Relaxed surfaces of CdGeAs2 (I-42d)

Miller indices refer to the conventional cell with roughly a = 5.9 Å, c = 11.2 Å. A slab's termination, or an adsorbate's site, needn't be the most stable one. Unless it was free, the lattice is the bulk crystal's, which may come from another functional.

A (103) slab (32 As, 16 Cd and 16 Ge atoms), relaxed in r2SCAN+rVV10:
64
Lattice="5.9574 0 0 0 21.1109 0 0 0 27.0632" pbc="T T F"
As 2.41 5.746 7.677
As 4.334 20.93 7.765
As 1.481 9.836 8.066
Ge 5.284 18.703 8.247
As 1.099 14.288 8.348
Ge 2.908 7.933 8.539
Cd 5.51 1.941 8.641
Cd 2.627 12.182 8.741
As 4.08 4.307 8.844
As 1.58 18.71 9.058
Cd 0.255 5.768 9.329
Cd 2.618 16.188 9.258
Ge 2.9 20.702 9.699
As 4.781 7.908 9.956
Ge 0.143 9.922 10.127
As 1.638 1.646 10.25
As 4.725 11.912 10.327
Ge 0.142 13.935 10.526
Ge 3.026 3.589 10.941
As 4.572 15.826 11.003
Cd 0.01 18.079 11.177
As 1.518 5.357 11.579
As 4.283 20.117 11.651
Cd 3.059 7.458 11.951
Cd 0.024 0.941 12.209
As 1.427 9.505 12.162
Cd 3.161 11.501 12.42
As 1.57 13.622 12.512
As 4.511 3.049 12.8
Ge 3.077 15.49 12.91
As 1.719 17.541 13.15
Ge 0.014 4.91 13.422
Ge 2.993 19.57 13.641
As 4.697 6.939 13.913
Ge 0.098 8.99 14.153
As 1.532 0.319 14.263
As 4.548 10.858 14.551
Cd 0.182 12.979 14.644
Cd 3.003 2.428 14.854
As 4.406 14.975 14.902
Cd 0.08 17.022 15.113
As 1.304 4.363 15.412
As 4.497 19.122 15.484
Cd 2.989 6.4 15.886
As 1.594 8.654 16.06
Ge 0.047 20.891 16.122
Ge 3.121 10.545 16.537
As 1.746 12.568 16.736
As 4.617 1.723 16.813
Ge 3.122 14.557 16.936
As 1.802 16.572 17.107
Ge 5.879 3.778 17.364
Cd 3.234 18.711 17.735
Cd 5.597 8.292 17.806
As 4.559 5.77 18.005
As 1.101 20.173 18.22
Cd 5.606 12.297 18.322
Cd 2.531 1.427 18.422
Ge 5.886 16.546 18.525
As 4.078 10.192 18.715
Ge 2.305 5.777 18.816
As 4.459 14.644 18.997
As 1.356 3.55 19.298
As 5.389 18.734 19.386

A (101) slab (24 As, 12 Cd and 12 Ge atoms), relaxed in r2SCAN+rVV10 with the first 22 atoms held:
48
Lattice="7.022 0 0 -1.9677 10.7897 0 0 0 30.1701" pbc="T T F"
Cd 4.495 1.184 11.795
Cd 0 6.579 11.795
As 3.443 3.508 12.453
As -1.052 8.903 12.453
Cd 0.984 2.828 13.111
Cd 3.511 8.223 13.111
As -0.212 5.033 13.918
As 2.316 10.428 13.918
Ge 4.495 4.473 14.427
Ge 0 9.868 14.427
As 0.772 1.096 15.085
As 3.299 6.491 15.085
Ge 5.479 0.723 15.743
Ge 0.984 6.118 15.743
As 4.427 2.86 16.252
As -0.068 8.255 16.252
Cd 1.968 2.368 17.059
Cd 4.495 7.762 17.059
As 0.916 4.692 17.717
As 3.443 10.086 17.717
Cd 5.479 4.012 18.375
Cd 0.984 9.407 18.375
As 1.822 6.604 7.449
Cd -0.619 7.243 8.309
Cd 4.11 2.132 8.44
As 4.845 9.355 8.432
As 2.053 4.288 8.513
Ge -0.371 3.188 9.022
Ge 2.646 8.393 9.088
As 1.375 10.59 9.663
As 5.707 5.261 9.901
Ge -1.014 10.316 10.392
Ge 3.381 5.008 10.536
As -0.008 1.704 10.964
As 2.44 7.122 11.113
As 4.181 6.217 19.046
As 1.91 0.898 19.217
Ge 6.641 0.212 19.677
Ge 1.95 5.647 19.712
As 5.423 2.22 20.34
As 0.519 7.562 20.443
Ge 5.087 7.17 21.038
Ge 3.181 1.588 21.268
Cd 1.951 9.483 21.554
As 2.376 4.111 21.673
As 4.571 9.526 21.665
Cd -0.52 4.03 21.974
As 4.326 5.465 22.754
